Relaxed crystal structures

ScAg3GaBi3 (P63/mmc), relaxed in r2SCAN+rVV10:
{"group": "P6_3/mmc", "cell": {"a": 8.858, "c": 5.629}, "sites": [["Sc", "2c", "1/3", "2/3", 0.25], ["Ag", "6g", 0.5, 0, 0], ["Ga", "2d", "1/3", "2/3", 0.75], ["Bi", "6h", 0.1393, 0.2786, 0.25]]}

ScAg3GaBi3 (R3m), relaxed in r2SCAN+rVV10:
{"group": "R3m", "cell": {"a": 4.505, "c": 34.617}, "sites": [["Bi", "3a", 0, 0, 0], ["Sc", "3a", 0, 0, 0.7121], ["Bi", "3a", 0, 0, 0.4227], ["Ag", "3a", 0, 0, 0.1277], ["Ag", "3a", 0, 0, 0.504], ["Bi", "3a", 0, 0, 0.2143], ["Ga", "3a", 0, 0, 0.9164], ["Ag", "3a", 0, 0, 0.2989]]}

ScAg3GaBi3 (Pmm2), relaxed in r2SCAN+rVV10:
{"group": "Pmm2", "cell": {"a": 4.093, "b": 4.061, "c": 22.236}, "sites": [["Sc", "1a", 0, 0, 0], ["Bi", "1d", 0.5, 0.5, 0.0332], ["Bi", "1a", 0, 0, 0.1424], ["Sc", "1d", 0.5, 0.5, 0.1796], ["Ga", "1b", 0, 0.5, 0.2729], ["Ga", "1c", 0.5, 0, 0.2724], ["Ag", "1a", 0, 0, 0.3612], ["Ag", "1d", 0.5, 0.5, 0.3602], ["Ag", "1b", 0, 0.5, 0.4529], ["Ag", "1c", 0.5, 0, 0.4536], ["Ag", "1a", 0, 0, 0.5447], ["Ag", "1d", 0.5, 0.5, 0.5452], ["Bi", "1c", 0.5, 0, 0.6495], ["Bi", "1b", 0, 0.5, 0.7151], ["Bi", "1c", 0.5, 0, 0.829], ["Bi", "1b", 0, 0.5, 0.8915]]}

ScAg3GaBi3 (P3m1), relaxed in r2SCAN+rVV10:
{"group": "P3m1", "cell": {"a": 4.461, "c": 112.484}, "sites": [["Bi", "1b", "1/3", "2/3", 0], ["Sc", "1a", 0, 0, 0.0139], ["Bi", "1c", "2/3", "1/3", 0.0294], ["Sc", "1a", 0, 0, 0.0444], ["Bi", "1b", "1/3", "2/3", 0.0595], ["Sc", "1a", 0, 0, 0.0746], ["Bi", "1c", "2/3", "1/3", 0.0897], ["Sc", "1a", 0, 0, 0.1048], ["Bi", "1b", "1/3", "2/3", 0.1199], ["Sc", "1a", 0, 0, 0.135], ["Bi", "1c", "2/3", "1/3", 0.15], ["Sc", "1a", 0, 0, 0.1651], ["Bi", "1b", "1/3", "2/3", 0.1802], ["Sc", "1a", 0, 0, 0.1953], ["Bi", "1c", "2/3", "1/3", 0.2103], ["Sc", "1a", 0, 0, 0.2254], ["Bi", "1b", "1/3", "2/3", 0.2405], ["Sc", "1a", 0, 0, 0.2553], ["Bi", "1c", "2/3", "1/3", 0.2705], ["Sc", "1a", 0, 0, 0.2851], ["Bi", "1b", "1/3", "2/3", 0.2999], ["Ga", "1a", 0, 0, 0.3134], ["Ag", "1c", "2/3", "1/3", 0.3227], ["Ag", "1b", "1/3", "2/3", 0.3289], ["Ag", "1a", 0, 0, 0.3384], ["Ga", "1c", "2/3", "1/3", 0.3478], ["Ag", "1b", "1/3", "2/3", 0.354], ["Ag", "1a", 0, 0, 0.3634], ["Ag", "1c", "2/3", "1/3", 0.3726], ["Ga", "1b", "1/3", "2/3", 0.3802], ["Ag", "1a", 0, 0, 0.3884], ["Ag", "1c", "2/3", "1/3", 0.3975], ["Ag", "1b", "1/3", "2/3", 0.4061], ["Ga", "1a", 0, 0, 0.4141], ["Ag", "1c", "2/3", "1/3", 0.4224], ["Ag", "1b", "1/3", "2/3", 0.4311], ["Ag", "1a", 0, 0, 0.4396], ["Ga", "1c", "2/3", "1/3", 0.4478], ["Ag", "1b", "1/3", "2/3", 0.456], ["Ag", "1a", 0, 0, 0.4646], ["Ag", "1c", "2/3", "1/3", 0.4734], ["Ga", "1b", "1/3", "2/3", 0.4816], ["Ag", "1a", 0, 0, 0.4896], ["Ag", "1c", "2/3", "1/3", 0.4984], ["Ag", "1b", "1/3", "2/3", 0.5072], ["Ga", "1a", 0, 0, 0.5151], ["Ag", "1c", "2/3", "1/3", 0.5234], ["Ag", "1b", "1/3", "2/3", 0.5322], ["Ag", "1a", 0, 0, 0.5407], ["Ga", "1c", "2/3", "1/3", 0.549], ["Ag", "1b", "1/3", "2/3", 0.5572], ["Ag", "1a", 0, 0, 0.5656], ["Ag", "1c", "2/3", "1/3", 0.5745], ["Ga", "1b", "1/3", "2/3", 0.583], ["Ag", "1a", 0, 0, 0.5905], ["Ag", "1c", "2/3", "1/3", 0.5995], ["Ag", "1b", "1/3", "2/3", 0.6089], ["Ga", "1a", 0, 0, 0.616], ["Ag", "1c", "2/3", "1/3", 0.6245], ["Ag", "1b", "1/3", "2/3", 0.6343], ["Ag", "1a", 0, 0, 0.6412], ["Bi", "1c", "2/3", "1/3", 0.6524], ["Bi", "1b", "1/3", "2/3", 0.6744], ["Bi", "1a", 0, 0, 0.6892], ["Bi", "1c", "2/3", "1/3", 0.711], ["Bi", "1b", "1/3", "2/3", 0.7256], ["Bi", "1a", 0, 0, 0.7475], ["Bi", "1c", "2/3", "1/3", 0.7621], ["Bi", "1b", "1/3", "2/3", 0.7838], ["Bi", "1a", 0, 0, 0.7984], ["Bi", "1c", "2/3", "1/3", 0.8202], ["Bi", "1b", "1/3", "2/3", 0.8348], ["Bi", "1a", 0, 0, 0.8565], ["Bi", "1c", "2/3", "1/3", 0.8712], ["Bi", "1b", "1/3", "2/3", 0.8927], ["Bi", "1a", 0, 0, 0.9075], ["Bi", "1c", "2/3", "1/3", 0.9288], ["Bi", "1b", "1/3", "2/3", 0.9439], ["Bi", "1a", 0, 0, 0.9645], ["Bi", "1c", "2/3", "1/3", 0.9801]]}

ScAg2Ga (Fm-3m), relaxed in r2SCAN+rVV10:
{"group": "Fm-3m", "cell": {"a": 6.517}, "sites": [["Sc", "4a", 0, 0, 0], ["Ga", "4b", 0.5, 0.5, 0.5], ["Ag", "8c", 0.25, 0.25, 0.25]]}

ScAg3GaBi3 (P4mm), relaxed in r2SCAN+rVV10:
{"group": "P4mm", "cell": {"a": 4.261, "c": 102.162}, "sites": [["Sc", "1a", 0, 0, 0], ["Bi", "1b", 0.5, 0.5, -0.0022], ["Sc", "1b", 0.5, 0.5, 0.0278], ["Bi", "1a", 0, 0, 0.0286], ["Sc", "1a", 0, 0, 0.0577], ["Bi", "1b", 0.5, 0.5, 0.0574], ["Sc", "1b", 0.5, 0.5, 0.0867], ["Bi", "1a", 0, 0, 0.0867], ["Sc", "1a", 0, 0, 0.1158], ["Bi", "1b", 0.5, 0.5, 0.1161], ["Sc", "1b", 0.5, 0.5, 0.1457], ["Bi", "1a", 0, 0, 0.1448], ["Sc", "1a", 0, 0, 0.1734], ["Bi", "1b", 0.5, 0.5, 0.1752], ["Sc", "1b", 0.5, 0.5, 0.206], ["Bi", "1a", 0, 0, 0.2025], ["Ga", "2c", 0.5, 0, 0.2255], ["Sc", "1b", 0.5, 0.5, 0.2438], ["Ga", "1a", 0, 0, 0.2446], ["Ga", "2c", 0.5, 0, 0.2632], ["Sc", "1b", 0.5, 0.5, 0.2823], ["Ga", "1a", 0, 0, 0.2833], ["Ga", "2c", 0.5, 0, 0.3023], ["Ag", "1a", 0, 0, 0.3201], ["Ag", "1b", 0.5, 0.5, 0.3191], ["Ag", "2c", 0.5, 0, 0.3386], ["Ag", "1a", 0, 0, 0.3571], ["Ag", "1b", 0.5, 0.5, 0.3571], ["Ag", "2c", 0.5, 0, 0.3757], ["Ga", "1a", 0, 0, 0.3937], ["Ag", "1b", 0.5, 0.5, 0.3937], ["Ag", "2c", 0.5, 0, 0.4117], ["Ag", "1a", 0, 0, 0.4304], ["Ag", "1b", 0.5, 0.5, 0.4303], ["Ag", "2c", 0.5, 0, 0.4489], ["Ag", "1a", 0, 0, 0.4675], ["Ag", "1b", 0.5, 0.5, 0.4674], ["Ag", "2c", 0.5, 0, 0.4862], ["Ag", "1a", 0, 0, 0.5041], ["Ga", "1b", 0.5, 0.5, 0.5042], ["Ag", "2c", 0.5, 0, 0.5221], ["Ag", "1a", 0, 0, 0.5408], ["Ag", "1b", 0.5, 0.5, 0.5409], ["Ag", "2c", 0.5, 0, 0.5594], ["Ag", "1a", 0, 0, 0.5779], ["Ag", "1b", 0.5, 0.5, 0.578], ["Ag", "2c", 0.5, 0, 0.5966], ["Bi", "1b", 0.5, 0.5, 0.6183], ["Bi", "1a", 0, 0, 0.6292], ["Bi", "1b", 0.5, 0.5, 0.6538], ["Bi", "1a", 0, 0, 0.6625], ["Bi", "1b", 0.5, 0.5, 0.6867], ["Bi", "1a", 0, 0, 0.6962], ["Bi", "1b", 0.5, 0.5, 0.7215], ["Bi", "1a", 0, 0, 0.7313], ["Bi", "1b", 0.5, 0.5, 0.7553], ["Bi", "1a", 0, 0, 0.7649], ["Bi", "1b", 0.5, 0.5, 0.7892], ["Bi", "1a", 0, 0, 0.7989], ["Bi", "1b", 0.5, 0.5, 0.824], ["Bi", "1a", 0, 0, 0.8336], ["Bi", "1b", 0.5, 0.5, 0.8571], ["Bi", "1a", 0, 0, 0.8668], ["Bi", "1b", 0.5, 0.5, 0.8922], ["Bi", "1a", 0, 0, 0.902], ["Bi", "1b", 0.5, 0.5, 0.9265], ["Bi", "1a", 0, 0, 0.9347], ["Bi", "1b", 0.5, 0.5, 0.959], ["Bi", "1a", 0, 0, 0.9692]]}

ScAg3GaBi3 (P3m1), relaxed in r2SCAN+rVV10:
{"group": "P3m1", "cell": {"a": 4.468, "c": 111.211}, "sites": [["Bi", "1b", "1/3", "2/3", 0], ["Sc", "1a", 0, 0, 0.0142], ["Bi", "1c", "2/3", "1/3", 0.0288], ["Sc", "1b", "1/3", "2/3", 0.0434], ["Bi", "1a", 0, 0, 0.0581], ["Sc", "1c", "2/3", "1/3", 0.0727], ["Bi", "1b", "1/3", "2/3", 0.0875], ["Sc", "1a", 0, 0, 0.1021], ["Bi", "1c", "2/3", "1/3", 0.117], ["Sc", "1b", "1/3", "2/3", 0.1312], ["Bi", "1a", 0, 0, 0.1467], ["Sc", "1b", "1/3", "2/3", 0.1622], ["Bi", "1c", "2/3", "1/3", 0.1764], ["Sc", "1a", 0, 0, 0.1912], ["Bi", "1b", "1/3", "2/3", 0.2058], ["Sc", "1c", "2/3", "1/3", 0.2205], ["Bi", "1a", 0, 0, 0.2351], ["Sc", "1b", "1/3", "2/3", 0.2494], ["Bi", "1c", "2/3", "1/3", 0.2644], ["Sc", "1a", 0, 0, 0.2779], ["Bi", "1b", "1/3", "2/3", 0.2933], ["Ga", "1a", 0, 0, 0.3069], ["Ag", "1c", "2/3", "1/3", 0.3161], ["Ag", "1b", "1/3", "2/3", 0.3225], ["Ag", "1a", 0, 0, 0.3321], ["Ga", "1c", "2/3", "1/3", 0.3415], ["Ag", "1b", "1/3", "2/3", 0.3479], ["Ag", "1a", 0, 0, 0.3573], ["Ag", "1c", "2/3", "1/3", 0.3666], ["Ga", "1b", "1/3", "2/3", 0.3743], ["Ag", "1a", 0, 0, 0.3826], ["Ag", "1c", "2/3", "1/3", 0.3917], ["Ag", "1b", "1/3", "2/3", 0.4003], ["Ga", "1a", 0, 0, 0.4085], ["Ag", "1c", "2/3", "1/3", 0.4169], ["Ag", "1b", "1/3", "2/3", 0.4256], ["Ag", "1a", 0, 0, 0.4342], ["Ga", "1c", "2/3", "1/3", 0.4425], ["Ag", "1b", "1/3", "2/3", 0.4508], ["Ag", "1a", 0, 0, 0.4594], ["Ag", "1c", "2/3", "1/3", 0.4683], ["Ga", "1b", "1/3", "2/3", 0.4766], ["Ag", "1a", 0, 0, 0.4847], ["Ag", "1c", "2/3", "1/3", 0.4936], ["Ag", "1b", "1/3", "2/3", 0.5024], ["Ga", "1a", 0, 0, 0.5104], ["Ag", "1c", "2/3", "1/3", 0.5188], ["Ag", "1b", "1/3", "2/3", 0.5276], ["Ag", "1a", 0, 0, 0.5362], ["Ga", "1c", "2/3", "1/3", 0.5446], ["Ag", "1b", "1/3", "2/3", 0.5529], ["Ag", "1a", 0, 0, 0.5614], ["Ag", "1c", "2/3", "1/3", 0.5703], ["Ga", "1b", "1/3", "2/3", 0.579], ["Ag", "1a", 0, 0, 0.5865], ["Ag", "1c", "2/3", "1/3", 0.5956], ["Ag", "1b", "1/3", "2/3", 0.605], ["Ga", "1a", 0, 0, 0.6122], ["Ag", "1c", "2/3", "1/3", 0.6208], ["Ag", "1b", "1/3", "2/3", 0.6308], ["Ag", "1a", 0, 0, 0.6377], ["Bi", "1c", "2/3", "1/3", 0.6489], ["Bi", "1b", "1/3", "2/3", 0.6712], ["Bi", "1a", 0, 0, 0.6861], ["Bi", "1c", "2/3", "1/3", 0.7081], ["Bi", "1b", "1/3", "2/3", 0.7229], ["Bi", "1a", 0, 0, 0.7449], ["Bi", "1c", "2/3", "1/3", 0.7596], ["Bi", "1b", "1/3", "2/3", 0.7816], ["Bi", "1a", 0, 0, 0.7963], ["Bi", "1c", "2/3", "1/3", 0.8182], ["Bi", "1b", "1/3", "2/3", 0.833], ["Bi", "1a", 0, 0, 0.8549], ["Bi", "1c", "2/3", "1/3", 0.8697], ["Bi", "1b", "1/3", "2/3", 0.8914], ["Bi", "1a", 0, 0, 0.9063], ["Bi", "1c", "2/3", "1/3", 0.9279], ["Bi", "1b", "1/3", "2/3", 0.943], ["Bi", "1a", 0, 0, 0.964], ["Bi", "1c", "2/3", "1/3", 0.9797]]}

ScAg3GaBi3 (Pm), relaxed in r2SCAN+rVV10:
{"group": "Pm", "cell": {"a": 8.156, "b": 4.248, "c": 55.412, "beta": 89.29}, "sites": [["Sc", "1a", 0, 0, 0], ["Sc", "1a", 0.4994, 0, 0.0001], ["Bi", "1b", 0.2485, 0.5, -0.0039], ["Bi", "1b", 0.7522, 0.5, -0.0049], ["Bi", "1a", -0.0046, 0, 0.0534], ["Bi", "1a", 0.4958, 0, 0.0531], ["Sc", "1b", 0.2453, 0.5, 0.0511], ["Sc", "1b", 0.7461, 0.5, 0.0507], ["Sc", "1a", -0.0086, 0, 0.1083], ["Sc", "1a", 0.4915, 0, 0.1082], ["Bi", "1b", 0.2419, 0.5, 0.1052], ["Bi", "1b", 0.7417, 0.5, 0.105], ["Bi", "1a", -0.013, 0, 0.1631], ["Bi", "1a", 0.4872, 0, 0.1631], ["Sc", "1b", 0.2375, 0.5, 0.1584], ["Sc", "1b", 0.7374, 0.5, 0.1582], ["Sc", "1a", -0.0177, 0, 0.2214], ["Sc", "1a", 0.4828, 0, 0.2214], ["Bi", "1b", 0.2333, 0.5, 0.2125], ["Bi", "1b", 0.7333, 0.5, 0.2123], ["Ga", "1a", 0.228, 0, 0.2608], ["Ga", "1a", 0.7296, 0, 0.2608], ["Ga", "1b", -0.0218, 0.5, 0.2607], ["Ga", "1b", 0.4798, 0.5, 0.2606], ["Ag", "1a", -0.0239, 0, 0.2945], ["Ag", "1a", 0.4757, 0, 0.2941], ["Ag", "1b", 0.2255, 0.5, 0.295], ["Ag", "1b", 0.7263, 0.5, 0.2951], ["Ag", "1a", 0.2233, 0, 0.3311], ["Ag", "1a", 0.7222, 0, 0.331], ["Ag", "1b", -0.0265, 0.5, 0.3309], ["Ag", "1b", 0.4723, 0.5, 0.3306], ["Ga", "1a", -0.0295, 0, 0.3659], ["Ga", "1a", 0.469, 0, 0.366], ["Ag", "1b", 0.2209, 0.5, 0.3656], ["Ag", "1b", 0.7189, 0.5, 0.3652], ["Ag", "1a", 0.2166, 0, 0.4005], ["Ag", "1a", 0.7172, 0, 0.3998], ["Ag", "1b", -0.0337, 0.5, 0.4009], ["Ag", "1b", 0.4671, 0.5, 0.4012], ["Ag", "1a", -0.0395, 0, 0.4356], ["Ag", "1a", 0.4674, 0, 0.4355], ["Ga", "1b", 0.2125, 0.5, 0.4354], ["Ga", "1b", 0.7144, 0.5, 0.4355], ["Ag", "1a", 0.2104, 0, 0.4704], ["Ag", "1a", 0.7109, 0, 0.4716], ["Ag", "1b", -0.0404, 0.5, 0.4703], ["Ag", "1b", 0.4611, 0.5, 0.4697], ["Ga", "1a", -0.0398, 0, 0.5052], ["Ga", "1a", 0.4542, 0, 0.5048], ["Ag", "1b", 0.2098, 0.5, 0.5054], ["Ag", "1b", 0.7043, 0.5, 0.5059], ["Ag", "1a", 0.2053, 0, 0.5406], ["Ag", "1a", 0.702, 0, 0.5395], ["Ag", "1b", -0.0413, 0.5, 0.5402], ["Ag", "1b", 0.4487, 0.5, 0.5411], ["Ag", "1a", -0.0558, 0, 0.5764], ["Ag", "1a", 0.4569, 0, 0.5776], ["Ag", "1b", 0.1997, 0.5, 0.5768], ["Ag", "1b", 0.7017, 0.5, 0.5737], ["Bi", "1a", 0.1875, 0, 0.6178], ["Bi", "1b", 0.6998, 0.5, 0.6237], ["Bi", "1a", 0.5078, 0, 0.6503], ["Bi", "1b", 1.0263, 0.5, 0.6513], ["Bi", "1a", 0.8117, 0, 0.6923], ["Bi", "1b", 0.3168, 0.5, 0.6946], ["Bi", "1a", 0.1354, 0, 0.7232], ["Bi", "1b", 0.6446, 0.5, 0.7234], ["Bi", "1a", 0.4308, 0, 0.7666], ["Bi", "1b", 0.933, 0.5, 0.7671], ["Bi", "1a", 0.7567, 0, 0.7963], ["Bi", "1b", 0.2589, 0.5, 0.7966], ["Bi", "1a", 0.0516, 0, 0.8407], ["Bi", "1b", 0.5518, 0.5, 0.8403], ["Bi", "1a", 0.3778, 0, 0.8697], ["Bi", "1b", 0.8757, 0.5, 0.8703], ["Bi", "1a", 0.6825, 0, 0.9141], ["Bi", "1b", 0.1751, 0.5, 0.914], ["Bi", "1a", 0.0029, 0, 0.9434], ["Bi", "1b", 0.4986, 0.5, 0.9437]]}

ScAg3GaBi3 (Pm), relaxed in r2SCAN+rVV10:
{"group": "Pm", "cell": {"a": 4.283, "b": 4.306, "c": 100.699, "beta": 89.61}, "sites": [["Sc", "1a", 0, 0, 0], ["Bi", "1b", 0.5003, 0.5, -0.0021], ["Sc", "1b", 0.4953, 0.5, 0.0282], ["Bi", "1a", -0.0049, 0, 0.029], ["Sc", "1a", -0.0098, 0, 0.0584], ["Bi", "1b", 0.4902, 0.5, 0.0581], ["Sc", "1b", 0.4852, 0.5, 0.0878], ["Bi", "1a", -0.0148, 0, 0.0878], ["Sc", "1a", -0.02, 0, 0.1172], ["Bi", "1b", 0.4799, 0.5, 0.1175], ["Sc", "1b", 0.4746, 0.5, 0.1474], ["Bi", "1a", -0.0253, 0, 0.1466], ["Sc", "1a", -0.0304, 0, 0.1755], ["Bi", "1b", 0.4693, 0.5, 0.1774], ["Sc", "1b", 0.464, 0.5, 0.2084], ["Bi", "1a", -0.0354, 0, 0.205], ["Ga", "1a", 0.461, 0, 0.2281], ["Ga", "1b", -0.0392, 0.5, 0.2281], ["Sc", "1b", 0.4578, 0.5, 0.2465], ["Ga", "1a", -0.0423, 0, 0.2473], ["Ga", "1a", 0.4547, 0, 0.266], ["Ga", "1b", -0.0453, 0.5, 0.266], ["Sc", "1b", 0.4515, 0.5, 0.2852], ["Ga", "1a", -0.0486, 0, 0.2862], ["Ga", "1a", 0.4484, 0, 0.3053], ["Ga", "1b", -0.0515, 0.5, 0.3053], ["Ag", "1a", -0.0546, 0, 0.3232], ["Ag", "1b", 0.4458, 0.5, 0.3221], ["Ag", "1a", 0.4425, 0, 0.3416], ["Ag", "1b", -0.0574, 0.5, 0.3416], ["Ag", "1a", -0.0605, 0, 0.36], ["Ag", "1b", 0.4395, 0.5, 0.36], ["Ag", "1a", 0.4366, 0, 0.3787], ["Ag", "1b", -0.0636, 0.5, 0.3787], ["Ga", "1a", -0.0662, 0, 0.3967], ["Ag", "1b", 0.4335, 0.5, 0.3966], ["Ag", "1a", 0.4309, 0, 0.4145], ["Ag", "1b", -0.0694, 0.5, 0.4145], ["Ag", "1a", -0.0722, 0, 0.4333], ["Ag", "1b", 0.4276, 0.5, 0.4331], ["Ag", "1a", 0.4249, 0, 0.4517], ["Ag", "1b", -0.0754, 0.5, 0.4517], ["Ag", "1a", -0.0781, 0, 0.4703], ["Ag", "1b", 0.4216, 0.5, 0.4702], ["Ag", "1a", 0.4189, 0, 0.4889], ["Ag", "1b", -0.0814, 0.5, 0.4889], ["Ag", "1a", -0.0841, 0, 0.5068], ["Ga", "1b", 0.416, 0.5, 0.5069], ["Ag", "1a", 0.413, 0, 0.5248], ["Ag", "1b", -0.0867, 0.5, 0.5248], ["Ag", "1a", -0.0902, 0, 0.5434], ["Ag", "1b", 0.4103, 0.5, 0.5436], ["Ag", "1a", 0.4064, 0, 0.562], ["Ag", "1b", -0.0925, 0.5, 0.562], ["Ag", "1a", -0.0979, 0, 0.5804], ["Ag", "1b", 0.4054, 0.5, 0.5806], ["Ag", "1a", 0.3967, 0, 0.5991], ["Ag", "1b", -0.0948, 0.5, 0.5991], ["Bi", "1b", 0.4169, 0.5, 0.6208], ["Bi", "1a", -0.0711, 0, 0.6312], ["Bi", "1b", 0.5383, 0.5, 0.6559], ["Bi", "1a", 0.0299, 0, 0.664], ["Bi", "1b", 0.5084, 0.5, 0.6891], ["Bi", "1a", 0.0081, 0, 0.6982], ["Bi", "1b", 0.5159, 0.5, 0.723], ["Bi", "1a", 0.017, 0, 0.7321], ["Bi", "1b", 0.5088, 0.5, 0.7571], ["Bi", "1a", 0.0057, 0, 0.7661], ["Bi", "1b", 0.5044, 0.5, 0.7906], ["Bi", "1a", 0.0047, 0, 0.7994], ["Bi", "1b", 0.5042, 0.5, 0.825], ["Bi", "1a", 0.0019, 0, 0.8341], ["Bi", "1b", 0.4941, 0.5, 0.8585], ["Bi", "1a", -0.007, 0, 0.8672], ["Bi", "1b", 0.4965, 0.5, 0.8923], ["Bi", "1a", -0.005, 0, 0.902], ["Bi", "1b", 0.4895, 0.5, 0.9276], ["Bi", "1a", -0.0117, 0, 0.9349], ["Bi", "1b", 0.4832, 0.5, 0.9596], ["Bi", "1a", -0.0155, 0, 0.9689]]}

ScGa2 (P6/mmm), relaxed in r2SCAN+rVV10:
{"group": "P6/mmm", "cell": {"a": 4.258, "c": 3.304}, "sites": [["Sc", "1a", 0, 0, 0], ["Ga", "2d", "1/3", "2/3", 0.5]]}

ScAgGa (P63/mmc), relaxed in r2SCAN+rVV10:
{"group": "P6_3/mmc", "cell": {"a": 4.456, "c": 6.327}, "sites": [["Sc", "2a", 0, 0, 0], ["Ag", "2c", "1/3", "2/3", 0.25], ["Ga", "2d", "1/3", "2/3", 0.75]]}

ScAg3GaBi3 (Cm), relaxed in r2SCAN+rVV10:
{"group": "Cm", "cell": {"a": 7.737, "b": 4.463, "c": 111.842, "beta": 89.62}, "sites": [["Bi", "2a", 0.3333, 0, 0], ["Sc", "2a", -0.0009, 0, 0.0141], ["Bi", "2a", 0.6659, 0, 0.0287], ["Sc", "2a", 0.3321, 0, 0.0432], ["Bi", "2a", -0.0031, 0, 0.0578], ["Sc", "2a", 0.6623, 0, 0.0724], ["Bi", "2a", 0.3276, 0, 0.0871], ["Sc", "2a", -0.0071, 0, 0.1017], ["Bi", "2a", 0.6582, 0, 0.1164], ["Sc", "2a", 0.3235, 0, 0.1309], ["Bi", "2a", -0.0112, 0, 0.1457], ["Sc", "2a", 0.6541, 0, 0.1597], ["Bi", "2a", 0.3194, 0, 0.1751], ["Sc", "2a", 0.6512, 0, 0.19], ["Ga", "2a", 0.3162, 0, 0.2074], ["Ga", "2a", -0.0167, 0, 0.2028], ["Sc", "2a", 0.6484, 0, 0.2195], ["Ga", "2a", 0.3136, 0, 0.233], ["Ga", "2a", -0.0198, 0, 0.2346], ["Sc", "2a", 0.6455, 0, 0.2478], ["Ga", "2a", 0.3109, 0, 0.2619], ["Ga", "2a", -0.0223, 0, 0.2605], ["Sc", "2a", 0.6428, 0, 0.2761], ["Ga", "2a", 0.3084, 0, 0.288], ["Ga", "2a", -0.0252, 0, 0.2919], ["Ag", "2a", 0.6406, 0, 0.3028], ["Ag", "2a", 0.3065, 0, 0.3126], ["Ag", "2a", -0.0274, 0, 0.3196], ["Ag", "2a", 0.6386, 0, 0.3288], ["Ag", "2a", 0.3045, 0, 0.3378], ["Ag", "2a", -0.0294, 0, 0.3457], ["Ag", "2a", 0.6366, 0, 0.3546], ["Ag", "2a", 0.3025, 0, 0.3634], ["Ag", "2a", -0.0314, 0, 0.3711], ["Ag", "2a", 0.6345, 0, 0.3807], ["Ga", "2a", 0.3005, 0, 0.3884], ["Ag", "2a", -0.0334, 0, 0.3962], ["Ag", "2a", 0.6325, 0, 0.4058], ["Ag", "2a", 0.2985, 0, 0.4136], ["Ag", "2a", -0.0355, 0, 0.4224], ["Ag", "2a", 0.6305, 0, 0.431], ["Ag", "2a", 0.2965, 0, 0.4396], ["Ag", "2a", -0.0376, 0, 0.4484], ["Ag", "2a", 0.6285, 0, 0.4561], ["Ag", "2a", 0.2944, 0, 0.4657], ["Ga", "2a", -0.0396, 0, 0.4737], ["Ag", "2a", 0.6265, 0, 0.4813], ["Ag", "2a", 0.2924, 0, 0.4909], ["Ag", "2a", -0.0416, 0, 0.4988], ["Ag", "2a", 0.6244, 0, 0.5075], ["Ag", "2a", 0.2904, 0, 0.5162], ["Ag", "2a", -0.0435, 0, 0.5246], ["Ag", "2a", 0.6225, 0, 0.5333], ["Ag", "2a", 0.2885, 0, 0.5417], ["Ag", "2a", -0.0455, 0, 0.5503], ["Ag", "2a", 0.6205, 0, 0.5591], ["Ag", "2a", 0.2866, 0, 0.5674], ["Bi", "2a", -0.0477, 0, 0.5782], ["Bi", "2a", 0.6173, 0, 0.5999], ["Bi", "2a", 0.2826, 0, 0.6149], ["Bi", "2a", -0.0523, 0, 0.6366], ["Bi", "2a", 0.613, 0, 0.6514], ["Bi", "2a", 0.2781, 0, 0.6733], ["Bi", "2a", -0.0566, 0, 0.688], ["Bi", "2a", 0.6087, 0, 0.7098], ["Bi", "2a", 0.2738, 0, 0.7245], ["Bi", "2a", -0.0606, 0, 0.7463], ["Bi", "2a", 0.6044, 0, 0.761], ["Bi", "2a", 0.2707, 0, 0.7828], ["Bi", "2a", -0.0647, 0, 0.7975], ["Bi", "2a", 0.6033, 0, 0.8193], ["Bi", "2a", 0.267, 0, 0.834], ["Bi", "2a", -0.0616, 0, 0.8558], ["Bi", "2a", 0.6007, 0, 0.8705], ["Bi", "2a", 0.2789, 0, 0.8921], ["Bi", "2a", -0.0613, 0, 0.907], ["Bi", "2a", 0.6266, 0, 0.9283], ["Bi", "2a", 0.2832, 0, 0.9434], ["Bi", "2a", -0.0213, 0, 0.9641], ["Bi", "2a", 0.6327, 0, 0.9799]]}

ScAg3GaBi3 (P4/nmm), relaxed in r2SCAN+rVV10:
{"group": "P4/nmm", "origin": 2, "cell": {"a": 4.203, "c": 41.39}, "sites": [["Sc", "2c", 0.25, 0.25, 0.317], ["Sc", "2c", 0.25, 0.25, 0.4097], ["Ag", "2a", 0.75, 0.25, 0], ["Ag", "2c", 0.25, 0.25, 0.0471], ["Ag", "2c", 0.25, 0.25, 0.8579], ["Ag", "2c", 0.25, 0.25, 0.9533], ["Ag", "4f", 0.75, 0.25, 0.094], ["Ga", "4f", 0.75, 0.25, 0.3634], ["Bi", "2c", 0.25, 0.25, 0.1489], ["Bi", "2c", 0.25, 0.25, 0.2408], ["Bi", "2c", 0.25, 0.25, 0.4857], ["Bi", "2c", 0.25, 0.25, 0.5758], ["Bi", "2c", 0.25, 0.25, 0.6976], ["Bi", "2c", 0.25, 0.25, 0.7877]]}

ScAg3GaBi3 (P4/mmm), no spin, relaxed in r2SCAN+rVV10:
{"group": "P4/mmm", "cell": {"a": 4.2, "c": 106.164}, "sites": [["Ag", "1a", 0, 0, 0], ["Ag", "1c", 0.5, 0.5, 0], ["Ag", "4i", 0, 0.5, 0.0183], ["Ag", "2g", 0, 0, 0.0367], ["Ag", "2h", 0.5, 0.5, 0.0366], ["Ag", "4i", 0, 0.5, 0.055], ["Ag", "2g", 0, 0, 0.0733], ["Ag", "2h", 0.5, 0.5, 0.0733], ["Ag", "4i", 0, 0.5, 0.0916], ["Ag", "2g", 0, 0, 0.11], ["Ag", "2h", 0.5, 0.5, 0.1099], ["Ag", "4i", 0, 0.5, 0.1283], ["Bi", "2g", 0, 0, 0.1496], ["Bi", "2h", 0.5, 0.5, 0.1604], ["Bi", "2h", 0.5, 0.5, 0.1893], ["Bi", "2g", 0, 0, 0.1994], ["Bi", "2g", 0, 0, 0.2286], ["Bi", "2h", 0.5, 0.5, 0.2391], ["Bi", "2g", 0, 0, 0.2635], ["Sc", "2h", 0.5, 0.5, 0.2691], ["Ga", "4i", 0, 0.5, 0.2872], ["Sc", "2h", 0.5, 0.5, 0.3052], ["Bi", "2g", 0, 0, 0.3108], ["Bi", "2h", 0.5, 0.5, 0.3348], ["Bi", "2g", 0, 0, 0.3459], ["Bi", "2h", 0.5, 0.5, 0.3699], ["Sc", "2g", 0, 0, 0.3755], ["Ga", "4i", 0, 0.5, 0.3936], ["Sc", "2g", 0, 0, 0.4117], ["Bi", "2h", 0.5, 0.5, 0.4174], ["Bi", "2g", 0, 0, 0.4413], ["Bi", "2h", 0.5, 0.5, 0.4523], ["Bi", "2g", 0, 0, 0.4762], ["Sc", "2h", 0.5, 0.5, 0.4819], ["Ga", "2e", 0, 0.5, 0.5]]}
